Relaxed structures from a DFT study of the reaction HCOOH* → HCO* + OH* on Rh(111) precovered with 3.0 CH2CHCH2 per nm²

They can include metastable forms and reference structures, such as a clean host or a free molecule. Learned potentials proposed many of the starting structures, and made any amorphous part.

A slab (C9H15Rh64), relaxed in rev-vdW-DF2 with the first 32 atoms held:
88
Lattice="10.7803 0 0 -5.3901 9.336 0 0 0 22.5" pbc="T T F"
Rh 0 1.556 6
Rh 2.695 1.556 6
Rh 5.39 1.556 6
Rh 8.085 1.556 6
Rh -1.347 3.89 6
Rh 1.347 3.89 6
Rh 4.043 3.89 6
Rh 6.738 3.89 6
Rh -2.695 6.224 6
Rh 0 6.224 6
Rh 2.695 6.224 6
Rh 5.39 6.224 6
Rh -4.043 8.558 6
Rh -1.348 8.558 6
Rh 1.348 8.558 6
Rh 4.043 8.558 6
Rh 1.347 0.778 8.2
Rh 4.043 0.778 8.2
Rh 6.738 0.778 8.2
Rh 9.433 0.778 8.2
Rh 0 3.112 8.2
Rh 2.695 3.112 8.2
Rh 5.39 3.112 8.2
Rh 8.085 3.112 8.2
Rh -1.347 5.446 8.2
Rh 1.347 5.446 8.2
Rh 4.043 5.446 8.2
Rh 6.738 5.446 8.2
Rh -2.695 7.78 8.2
Rh 0 7.78 8.2
Rh 2.695 7.78 8.2
Rh 5.39 7.78 8.2
Rh 5.384 9.333 10.347
Rh 8.069 0.009 10.38
Rh 1.34 2.348 10.36
Rh 4.047 2.347 10.354
Rh 6.739 2.339 10.388
Rh 9.417 2.336 10.371
Rh -0.013 4.691 10.392
Rh 2.696 4.686 10.366
Rh 5.398 4.675 10.399
Rh 8.076 4.667 10.361
Rh -1.351 7.003 10.389
Rh 1.346 6.995 10.398
Rh 4.033 6.994 10.387
Rh 6.724 6.991 10.375
Rh -2.69 9.324 10.374
Rh -0.005 9.327 10.361
Rh 0.023 1.554 12.514
Rh 2.681 1.567 12.52
Rh 5.343 1.553 12.504
Rh -1.333 3.883 12.501
Rh 1.347 3.885 12.518
Rh 4.027 3.865 12.509
Rh -2.732 6.218 12.498
Rh -4.057 8.579 12.506
Rh 1.343 8.571 12.5
Rh 4.041 8.589 12.494
Rh 6.741 3.867 12.636
Rh 2.7 6.228 12.63
Rh -1.375 8.567 12.632
Rh 8.091 1.54 12.717
Rh -0.035 6.219 12.729
Rh 5.388 6.246 12.721
C 8.086 2.526 14.715
C 6.956 3.45 14.697
C 4.515 5.865 14.737
C 3.126 6.312 14.696
C -0.186 7.271 14.743
C -1.254 8.261 14.709
C 7.962 1.112 14.812
C -0.401 5.865 14.808
C 5.631 6.743 14.797
H -1.701 2.958 14.9
H 6.011 3.002 15.043
H 4.678 4.807 14.97
H -1.423 5.516 15.002
H 2.982 7.35 15.029
H 0.821 7.64 14.966
H 5.452 7.808 14.99
H 6.985 0.692 15.075
H -2.235 7.901 15.051
H -0.997 9.236 15.142
H 8.822 0.532 15.159
H 7.16 4.414 15.18
H 0.378 5.218 15.217
H 2.424 5.616 15.171
H 6.583 6.375 15.183
